Relaxed structures: amorphous Zr34Ni28P25B13

A learned potential made each cell by melting and quenching, and DFT then relaxed it at 0 K.

A cell of the glass, with its volume free (13 B, 28 Ni, 25 P and 34 Zr atoms), relaxed in r2SCAN:
100
Lattice="11.3642 0 0 0 11.3642 0 0 0 11.3642" pbc="T T T"
Zr 7.913 10.938 0.16
P 2.23 0.93 0.358
Ni 5.925 4.171 0.536
B 0.365 9.364 0.644
Zr 10.745 4.332 0.838
P 2.071 4.783 0.824
Ni 0.221 1.815 0.878
Zr 5.97 8.536 0.908
Zr 7.771 6.021 1.244
Ni 10.023 9.905 1.494
P 5.477 2.373 1.643
Zr 1.446 7.26 1.579
B 8.325 8.672 1.607
P 9.783 0.682 1.719
P 5.201 6.168 1.683
Ni 10.039 7.301 1.666
Zr 4.61 11.289 1.705
P 3.29 9.036 2.063
Zr 8.04 2.611 2.284
Zr 2.813 2.697 2.349
Zr 1.255 10.966 2.349
Ni 9.576 5.096 3.022
P 0.474 2.006 3.091
B 11.096 6.351 3.083
B 4.929 9.108 3.173
Zr 7.391 10.292 3.24
Ni 8.16 7.686 3.377
Zr 5.48 4.379 3.461
Ni 3.942 6.931 3.521
Ni 5.617 1.557 3.705
Zr 10.72 8.81 3.673
P 7.687 5.518 4.005
P 3.559 0.698 4.084
P 2.949 4.933 4.076
Zr 0.33 4.256 4.23
Ni 1.272 6.841 4.274
Zr 10.019 0.722 4.464
Zr 2.723 9.305 4.535
P 7.522 1.27 4.598
Ni 5.15 10.576 4.554
Ni 3.86 2.776 5.055
Zr 5.948 7.937 5.075
Zr 9.763 6.636 5.34
P 8.454 9.032 5.342
P 0.466 10.402 5.255
Zr 1.595 1.218 5.672
Zr 8.479 3.466 5.676
Ni 4.531 5.094 5.733
B 0.638 7.86 5.993
B 0.728 6.089 6.063
Ni 6.1 2.284 6.177
P 10.856 2.555 6.236
Ni 7.19 5.673 6.172
Ni 4.202 0.61 6.296
Ni 10.389 9.162 6.562
P 4.421 9.717 6.58
Zr 2.128 4.114 6.708
Zr 2.925 7.109 6.659
B 4.62 3.442 6.772
Ni 10.836 4.634 6.847
Zr 6.994 11.004 6.763
P 5.483 6.434 7.24
P 8.936 5.441 7.584
Ni 10.875 0.92 7.672
Zr 1.431 9.864 7.743
B 2.932 0.967 7.759
Zr 8.025 7.932 7.812
P 7.46 2.159 7.917
B 9.985 10.625 7.992
B 1.338 1.03 8.232
Ni 4.093 4.871 8.191
Zr 11.233 6.939 8.176
Ni 4.373 2.257 8.285
Ni 4.584 11.057 8.527
Zr 6.683 4.527 8.717
B 2.324 5.698 8.703
B 10.289 9.126 8.722
P 0.614 4.477 8.786
Zr 5 8.466 8.825
Zr 9.77 3.042 8.926
Ni 8.699 0.669 8.95
P 2.37 7.676 9.214
Ni 6.955 10.188 9.207
B 8.964 10.124 9.264
Ni 2.647 0.497 9.638
Ni 8.855 5.669 9.882
P 4.645 3.642 10.046
P 6.823 6.893 10.14
Zr 2.141 3.076 10.182
Ni 0.47 8.462 10.206
Zr 6.418 1.76 10.318
Zr 11.172 11.284 10.337
Ni 1.248 5.867 10.412
P 5.269 10.596 10.577
Zr 8.976 8.347 10.71
Zr 4.023 6.022 10.767
P 10.65 6.579 10.999
Zr 2.697 9.649 11.017
P 8.165 3.821 11.088
Ni 9.234 1.882 11.267

A cell of the glass, with its volume free (13 B, 28 Ni, 25 P and 34 Zr atoms), relaxed in r2SCAN:
100
Lattice="11.3691 0 0 0 11.3691 0 0 0 11.3691" pbc="T T T"
P 0.435 2.656 0.281
Ni 0.072 8.826 0.267
Ni 9.169 5.044 0.488
P 8.794 0.842 0.624
Ni 1.96 10.572 0.645
P 7.148 3.957 0.739
Ni 3.258 6.879 0.715
Zr 4.901 9.193 0.79
Zr 6.237 1.236 0.942
Zr 0.099 6.255 1.035
Zr 8.889 9.613 0.999
Ni 1.921 3.623 1.516
Ni 3.833 0.279 1.674
Zr 7.634 6.628 1.682
B 0.154 10.263 1.7
P 3.888 2.589 1.846
P 5.075 6.577 1.857
Ni 10.176 0.324 2.238
Zr 8.861 2.7 2.37
Zr 1.805 8.534 2.452
P 9.796 5.211 2.595
Zr 1.352 0.989 2.689
P 5.633 10.721 2.822
Zr 2.941 5.578 3.051
Zr 5.83 4.29 3.16
P 8.437 8.498 3.336
B 2.58 3.111 3.424
Ni 3.753 9.989 3.535
P 0.616 6.394 3.69
Zr 10.649 9.859 3.991
B 10.272 1.078 4.053
Zr 4.445 1.476 4.075
Zr 7.69 0.219 4.188
Zr 0.226 3.826 4.153
Zr 5.915 7.642 4.245
Ni 8.791 4.417 4.277
P 1.967 9.662 4.692
B 2.144 2.244 4.92
Ni 6.985 2.853 4.944
P 9.22 2.382 5.019
Zr 9.561 6.786 5.007
Ni 0.735 7.935 5.114
Ni 3.243 7.868 5.068
Ni 2.355 0.253 5.215
Ni 3.409 3.845 5.179
P 4.329 5.818 5.252
Ni 7.92 9.206 5.288
P 7.162 5.242 5.355
Ni 9.648 11.155 5.837
P 5.979 1.224 6.088
Zr 4.611 10.057 6.08
B 1.728 3.396 6.21
Zr 0.151 1.539 6.327
B 6.566 8.617 6.54
B 0.31 4.143 6.634
Zr 2.094 5.882 6.651
Ni 8.038 1.66 6.843
Ni 7.419 6.813 6.878
Ni 4.959 7.191 6.891
Zr 9.188 4.088 7.035
P 11.229 7.472 7.012
Ni 7.09 10.73 6.999
Zr 1.194 9.787 7.095
Zr 3.377 1.539 7.203
Zr 5.541 4.075 7.239
B 11.23 5.498 7.424
B 8.974 0.067 7.573
Zr 8.978 8.911 7.68
P 3.263 8.372 7.767
Ni 9.599 6.399 8.13
Ni 9.858 1.831 8.401
Ni 10.672 10.936 8.369
P 5.417 11.312 8.374
P 1.319 0.661 8.673
P 7.394 2.842 8.792
Zr 0.903 3.483 8.946
Zr 6.014 8.786 8.934
P 5.139 6.112 8.986
P 3.698 3.204 9.11
Ni 3.043 5.283 9.208
Zr 0.86 7.091 9.424
Zr 3.241 10.338 9.479
Zr 7.903 0.18 9.627
Ni 5.431 1.769 9.565
Zr 7.567 5.6 9.69
Ni 3.65 7.603 9.784
P 10.297 5.357 9.938
B 8.143 9.116 10.034
P 10.122 9.467 9.985
B 5.554 10.927 10.401
Zr 9.376 2.946 10.53
Ni 9.383 7.431 10.621
Zr 11.229 0.298 10.923
Zr 2.81 1.606 10.981
Ni 5.662 6.889 11.029
B 6.847 9.904 10.964
B 7.218 8.165 11.162
P 2.245 8.597 11.204
P 2.115 5.233 11.257
Zr 4.654 4.403 11.356

A cell of the glass, with its volume free (13 B, 28 Ni, 25 P and 34 Zr atoms), relaxed in r2SCAN:
100
Lattice="11.427 0 0 0 11.427 0 0 0 11.427" pbc="T T T"
Ni 8.948 10.248 0.069
Ni 0.46 4.734 0.254
P 3.071 3.177 0.649
Zr 5.791 3.958 0.561
Ni 10.838 8.649 0.629
Zr 4.125 0.642 0.686
P 1.713 11.324 0.749
P 7.569 5.996 0.753
Zr 8.802 1.994 0.997
Zr 2.365 8.889 1.024
P 6.391 1.393 1.387
P 1.239 6.56 1.532
B 9.13 8.866 1.511
P 10.476 3.812 1.576
Ni 3.459 6.305 1.707
P 4.875 9.345 1.672
Zr 9.966 6.381 1.946
Ni 2.016 1.655 2.01
Zr 7.24 10.429 2.12
Zr 10.796 10.753 2.077
B 5.277 5.782 2.385
Ni 11.136 1.97 2.535
Ni 4.073 2.883 2.655
Ni 7.392 5.016 2.723
Zr 1.498 4.14 2.802
Ni 0.25 8.03 2.901
B 5.545 4.216 3.034
Ni 4.911 7.639 3.101
Ni 5.145 0.757 3.169
P 9.323 1.109 3.38
Ni 9.188 8.492 3.412
B 3.272 1.161 3.48
P 1.415 9.767 3.615
Ni 3.892 5.19 3.764
Zr 6.882 2.358 3.891
P 8.514 6.381 4.114
Zr 9.564 3.66 4.16
Zr 3.93 10.144 4.166
Zr 2.338 7.296 4.383
Zr 1.056 0.869 4.507
P 6.478 11.084 4.502
Zr 7.05 8.626 4.967
Zr 6.212 5.356 5.162
Zr 3.552 2.83 5.29
P 0.748 3.47 5.3
Zr 10.929 5.903 5.291
Zr 10.938 9.138 5.43
Zr 8.844 0.019 5.623
Ni 4.778 7.681 5.571
P 3.631 5.485 5.912
Ni 8.015 3.024 6.395
P 5.882 3.059 6.414
Ni 8.417 6.719 6.367
B 9.241 4.741 6.741
P 4.093 9.61 6.747
P 11.376 11.408 6.724
Zr 5.723 0.457 6.82
P 0.948 7.453 6.765
Ni 1.653 2.001 6.941
B 6.433 6.985 6.891
P 8.758 8.957 6.947
Zr 10.427 2.519 7.159
Zr 1.512 4.821 7.508
Ni 4.658 4.414 7.599
Ni 3.309 0.377 7.719
P 8.171 1.2 7.959
Zr 4.24 7.017 7.997
Zr 1.653 9.773 8
Ni 7.451 10.35 7.998
B 10.244 4.741 8.238
Zr 7.33 5.114 8.335
Zr 10.198 7.108 8.295
Ni 7.286 7.826 8.456
Ni 6.192 2.483 8.567
B 1.578 1.027 8.722
B 1.009 2.629 8.779
Zr 9.903 10.68 8.773
Ni 1.481 7.26 8.91
B 11.027 3.537 9.181
Zr 5.021 9.759 9.18
Zr 3.346 2.922 9.386
P 4.669 0.792 9.457
B 0.141 5.342 9.454
Ni 9.511 1.958 9.74
P 4.978 5.136 9.706
B 1.194 3.998 9.809
P 11.366 8.751 9.889
P 3.139 8.246 10.032
Ni 2.504 11.341 10.044
P 7.606 3.101 10.226
P 7.383 9.294 10.182
Zr 7.104 0.484 10.324
Zr 9.409 4.77 10.708
Zr 2.647 5.688 10.799
Ni 11.336 6.8 10.794
Ni 0.191 10.659 10.799
B 9.988 0.427 11.027
Zr 0.468 2.012 11.145
Ni 8.56 7.714 11.23
Zr 5.503 7.341 11.418

A cell of the glass, with its volume free (13 B, 28 Ni, 25 P and 34 Zr atoms), relaxed in r2SCAN:
100
Lattice="11.3933 0 0 0 11.3933 0 0 0 11.3933" pbc="T T T"
P 4.146 0.233 0.123
B 5.563 5.162 0.204
P 8.618 2.677 0.388
P 10.09 8.994 0.392
P 2.159 3.976 0.541
Zr 1.164 6.857 0.633
B 3.676 7.622 0.609
Ni 6.196 0.007 0.716
Ni 3.609 5.535 0.807
Zr 10.997 3.576 0.985
P 10.07 6.026 1.241
Ni 6.625 2.465 1.284
Ni 5.665 6.884 1.434
Zr 7.745 4.935 1.451
P 0.346 0.674 1.637
Zr 2.742 9.917 1.586
Ni 2.022 2.101 1.677
Zr 8.261 8.041 2.08
P 7.726 10.673 2.207
Ni 5.837 9.366 2.486
Zr 4.689 4.017 2.616
Zr 10.659 9.982 2.681
Zr 9.063 1.583 2.839
P 1.129 8.187 2.868
Zr 3.519 7.174 3.147
Zr 5.546 0.76 3.224
P 6.98 3.109 3.343
P 3.231 1.923 3.395
Zr 1.816 4.188 3.529
P 10.803 3.448 3.575
Zr 10.838 6.266 3.621
P 6.191 7.317 3.564
Ni 8.809 4.271 3.891
P 4.155 9.709 3.928
Zr 0.698 1.201 4.35
Ni 3.056 0.093 4.561
P 9.494 8.423 4.601
P 3.905 5.187 4.896
Zr 7.686 10.46 4.871
Zr 1.724 9.35 5.069
Zr 6.561 4.829 5.189
B 8.747 5.777 5.225
Ni 10.402 10.422 5.216
Ni 7.713 2.248 5.297
P 9.588 1.027 5.515
Ni 7.573 7.49 5.479
Zr 3.701 2.568 5.811
P 5.865 0.916 5.888
Zr 4.826 7.619 6.009
Ni 10.185 6.679 6.142
Zr 9.991 3.8 6.187
Zr 1.674 5.986 6.207
B 2.005 0.151 6.496
P 1.249 3.343 6.46
B 6.769 9.184 6.579
Ni 3.902 11.093 6.788
B 6.077 10.695 6.885
Ni 5.971 2.816 7.078
Ni 4.648 4.938 7.05
P 0.38 8.088 7.105
B 7.86 3.379 7.213
Ni 0.49 10.272 7.246
Zr 9.194 8.64 7.456
Zr 8.098 1.004 7.707
Zr 11.383 1.332 7.699
B 6.697 8.008 7.742
Ni 2.503 1.872 7.928
Zr 7.41 5.684 7.996
Ni 5.031 9.346 7.987
P 10.373 5.64 8.143
P 3.326 6.264 8.102
Zr 2.684 8.789 8.122
B 2.227 11.297 8.292
P 4.291 3.109 8.527
Ni 7.169 9.958 8.479
P 10.045 10.721 8.624
B 7.034 3.01 8.741
Ni 5.241 7.139 8.829
Zr 5.056 0.62 8.88
Ni 0.653 6.884 9.017
Zr 1.732 4.304 9.178
B 7.562 7.874 9.246
Zr 9.253 3.595 9.342
Ni 4.606 4.985 9.683
P 11.354 2.522 9.981
Zr 0.467 9.416 9.987
Ni 3.144 10.314 10.009
Ni 3.006 6.854 10.125
Ni 8.817 9.419 10.091
Ni 7.329 1.757 10.279
Zr 9.536 6.832 10.316
P 7.367 11.044 10.313
Ni 6.828 4.066 10.501
Zr 1.855 1.089 10.627
Ni 6.854 6.491 10.602
Zr 5.52 9.016 10.802
B 4.84 6.664 10.935
B 2.688 8.627 10.956
Zr 9.926 0.497 11.069
Zr 4.536 2.803 11.174

A cell of the glass, with its volume free (13 B, 28 Ni, 25 P and 34 Zr atoms), relaxed in r2SCAN:
100
Lattice="11.3552 0 0 0 11.3552 0 0 0 11.3552" pbc="T T T"
P 0.916 7.521 0.106
Zr 7.136 8.353 0.148
Zr 6.65 0.396 0.371
Zr 6.338 4.321 0.436
Zr 10.405 2.05 0.889
Zr 0.362 10.254 0.946
B 0.982 3.57 1.07
Ni 9.061 4.502 1.059
Ni 4.792 6.363 1.062
P 9.261 9.424 1.204
Ni 1.576 1.641 1.288
P 7.998 2.579 1.276
Zr 3.827 9.015 1.304
P 2.717 11.224 1.85
B 11.045 4.527 1.919
B 4.387 4.603 1.92
Ni 7.672 6.375 1.88
Zr 10.324 6.889 2.033
Zr 2.036 5.505 2.106
Zr 4.063 2.256 2.221
Ni 6.082 9.806 2.338
P 5.917 7.611 2.521
B 6.084 0.265 2.837
Zr 8.694 0.323 2.815
Ni 6.632 2.066 2.841
P 0.017 0.774 2.972
Ni 0.434 3.029 3.082
P 2.632 7.818 3.283
Zr 6.41 4.545 3.409
B 3.951 4.268 3.492
Ni 9.547 4.378 3.514
Ni 4.252 11.159 3.474
Ni 4.246 6.287 3.573
Zr 8.253 8.79 3.609
B 0.164 5.086 3.672
P 8.406 6.205 4.029
P 10.943 8.809 4.163
Zr 1.777 10.124 4.186
P 8.018 2.629 4.466
Ni 6.539 10.739 4.538
Ni 10.08 1.985 4.634
Ni 6.436 6.891 4.63
B 10.985 3.823 4.806
Zr 4.748 8.743 4.79
P 3.167 1.1 4.886
Ni 0.96 1.201 4.938
Zr 2.244 3.524 4.862
Ni 10.299 6.754 4.862
B 4.468 4.63 5.073
Ni 10.051 10.646 5.198
Zr 1.499 6.811 5.334
Zr 5.476 2.246 5.406
B 4.535 6.299 5.603
B 8.168 10.318 5.638
Ni 4.329 11.057 6.134
Zr 8.843 4.583 6.209
Ni 6.181 5.099 6.205
P 10.96 0.715 6.636
Ni 11.302 2.965 6.595
B 5.7 7.08 6.619
Zr 8.098 7.941 6.573
P 2.82 9.39 6.687
Zr 8.432 1.434 6.809
Ni 6.634 10.868 6.779
P 1.401 4.622 6.898
P 10.54 6.994 7.099
Ni 3.599 7.377 7.083
Zr 0.13 9.412 7.122
Zr 2.141 0.596 7.394
Zr 3.868 4.735 7.49
P 6.649 3.453 7.613
Ni 8.852 10.344 7.81
Zr 5.421 9.068 8.059
P 10.379 3.83 8.386
Zr 5.595 0.976 8.636
Zr 1.246 6.439 8.606
P 3.312 2.459 8.75
Ni 9.624 5.829 8.705
Zr 6.807 6.168 8.761
Ni 1.263 3.412 8.879
B 3.757 6.892 8.982
P 7.807 8.8 9.017
Zr 10.75 1.367 9.255
P 8.193 0.668 9.407
Ni 5.342 3.57 9.411
Zr 2.538 8.986 9.446
P 0.631 10.574 9.63
Zr 8.259 3.38 9.729
Zr 10.186 8.279 9.892
P 4.733 5.666 10.149
Ni 4.828 7.864 10.437
P 4.846 10.124 10.386
Zr 2.802 0.601 10.662
Ni 2.743 6.546 10.841
B 0.861 2.689 10.89
Zr 11.207 4.941 10.859
P 8.569 6.046 10.901
Zr 2.992 3.872 11.03
P 4.974 2.14 11.079
Ni 9.233 11.039 11.11

A cell of the glass, with its volume free (13 B, 28 Ni, 25 P and 34 Zr atoms), relaxed in r2SCAN:
100
Lattice="11.4073 0 0 0 11.4073 0 0 0 11.4073" pbc="T T T"
Ni 4.931 1.756 0.228
Zr 8.554 4.005 0.154
P 2.039 4.939 0.287
B 10.47 8.643 0.325
Ni 7.41 10.292 0.416
P 2.716 1.572 0.487
Ni 11.141 4.805 0.488
P 5.363 9.411 0.499
P 5.867 3.749 0.712
Zr 4.335 6.384 0.827
P 2.637 8.699 1.171
P 6.909 6.524 1.366
P 11.234 0.014 1.736
Zr 0.456 2.524 1.663
P 10.53 6.707 1.711
Zr 8.526 8.395 2.026
Zr 3.781 11.106 2.095
Zr 6.969 1.612 2.204
Zr 3.912 3.124 2.393
Ni 6.067 9.842 2.505
Zr 0.456 8.951 2.557
Ni 9.729 1.229 2.739
Zr 1.38 5.717 2.713
Ni 10.072 4.907 2.781
P 8.894 3.187 2.972
Ni 8.181 10.86 2.962
Zr 6.686 4.758 3.156
P 4.075 5.672 3.342
Ni 6.105 7.462 3.417
P 1.769 3.368 3.75
Zr 3.455 8.243 3.752
P 9.807 9.641 3.889
B 6.496 11.358 3.927
Ni 5.073 1.307 4.031
Ni 0.058 11.361 3.98
P 2.137 10.651 4.215
Ni 2.624 1.417 4.357
Zr 10.031 6.975 4.611
Ni 4.943 10.202 4.57
Zr 10.962 2.992 4.816
P 1.204 7.388 4.83
Ni 8.897 4.54 4.925
Zr 7.858 1.854 5.064
Zr 7.566 9.465 5.103
Ni 5.136 6.032 5.23
B 5.484 8.096 5.254
B 4.063 0.442 5.498
Zr 2.475 5.162 5.561
P 10.296 0.702 5.723
B 2.041 2.84 5.707
P 6.881 4.525 5.745
Zr 0.018 9.527 6.034
Ni 6.215 0.261 6.095
Ni 3.045 10.192 6.117
Zr 4.675 2.917 6.183
P 10.385 5.053 6.522
Ni 5.491 9.412 6.751
Zr 1.382 0.923 6.92
Ni 0.552 6.568 6.899
Zr 3.325 7.734 6.922
P 9.145 8.397 6.896
Ni 0.682 3.837 7.022
Zr 6.867 6.868 7.162
B 2.511 3.114 7.337
P 4.532 5.394 7.299
Ni 4.264 0.313 7.467
Zr 8.467 3.735 7.654
Zr 8.867 0.242 7.872
P 6.217 1.676 7.857
B 4.001 9.725 8.028
Ni 7.525 9.308 8.16
Ni 1.664 9.721 8.256
B 5.392 8.539 8.501
B 1.405 2.955 8.626
P 1.301 7.561 8.721
P 11.303 11.048 8.836
Zr 2.569 5.222 9.06
Ni 4.892 6.621 9.107
Ni 11.245 1.797 9.176
Zr 10.856 4.779 9.207
Zr 10.236 8.736 9.212
Zr 3.523 2.081 9.287
P 3.173 10.997 9.305
P 8.246 5.733 9.401
Ni 7.621 1.953 9.505
Zr 5.892 4.302 9.461
Zr 5.852 10.867 9.484
B 9.479 2.629 9.678
B 8.234 9.962 9.923
Zr 3.587 8.618 10.141
Zr 6.902 7.824 10.434
Ni 1.348 3.103 10.637
B 10.643 2.926 10.889
Ni 9.548 6.734 11.043
Zr 9.521 0.491 11.148
Ni 3.883 3.912 11.132
Zr 1.251 10.76 11.123
P 6.899 0.974 11.248
Zr 0.947 7.233 11.244
B 8.985 9.144 11.198
